Relaxed point defects in MnCo6B3 (P63mc)

Each is one defect in a periodic cell, named by the atoms that it adds and removes. Nearby atoms may have rearranged, and its site needn't be the most stable one. Unless it was free, the lattice is the bulk crystal's, which may come from another functional.

One interstitial H atom (B18Co36HMn6, net moment 66.5 μB), relaxed in r2SCAN with the lattice free:
61
Lattice="3.526 -6.1071 -4.2893 -3.526 -6.1071 -8.5786 7.0519 0 -8.5786" pbc="T T T"
B 7.075 -9.978 -18.015
Co 3.547 -11.731 -16.988
Co 4.852 -9.442 -16.991
Mn 7.063 -8.169 -16.895
H 3.54 -6.134 -16.942
Co 4.865 -6.9 -16.116
B 3.541 -8.413 -15.844
Co 5.734 -8.929 -14.849
Co 7.048 -6.644 -14.847
Mn 3.538 -10.218 -14.746
Co 1.349 -11.471 -13.985
Co 3.536 -7.655 -13.947
Co 2.225 -5.369 -13.947
Co 4.86 -5.377 -13.947
B 8.617 -7.269 -13.761
B 1.577 -7.257 -13.726
B 5.496 -7.272 -13.726
Co 2.224 -9.451 -12.702
Co 7.072 -5.615 -12.702
Co 5.741 -3.341 -12.699
Mn 0.016 -8.172 -12.606
Co 0.016 -10.71 -11.827
Co 2.223 -6.897 -11.806
Co 4.861 -6.893 -11.806
Co 3.538 -4.611 -11.806
B 3.541 -8.398 -11.587
B 1.579 -5.001 -11.587
B 5.502 -5.001 -11.587
B 8.618 -4.994 -11.554
Co -1.297 -8.948 -10.558
Co 1.339 -8.943 -10.56
Co 0.025 -6.656 -10.557
Co 7.074 -6.635 -10.56
Co 4.845 -2.827 -10.557
Mn 7.056 -4.089 -10.457
Co 3.545 -7.662 -9.659
Co 2.214 -5.373 -9.659
Co 4.862 -5.365 -9.659
Co 7.066 -1.567 -9.696
B -1.54 -7.277 -9.472
B 1.584 -7.276 -9.45
B 5.508 -7.256 -9.45
B 3.529 -3.868 -9.45
Co 0.002 -5.618 -8.411
Co 1.333 -3.329 -8.41
Co 5.756 -3.327 -8.411
Mn 3.543 -2.059 -8.317
Co 2.208 -6.902 -7.522
Co 3.541 -4.595 -7.522
Co 5.741 -0.79 -7.537
B -1.537 -4.993 -7.265
B 1.581 -5.003 -7.328
B 5.5 -5.002 -7.328
Co 2.225 -2.81 -6.267
Co 4.87 -2.809 -6.269
Mn 0.027 -4.093 -6.168
Co 2.207 -5.362 -5.407
B 3.545 -3.855 -5.183
Co 1.337 -3.348 -4.122
Co 1.346 -0.796 -3.232
B 0.015 -2.289 -3.039
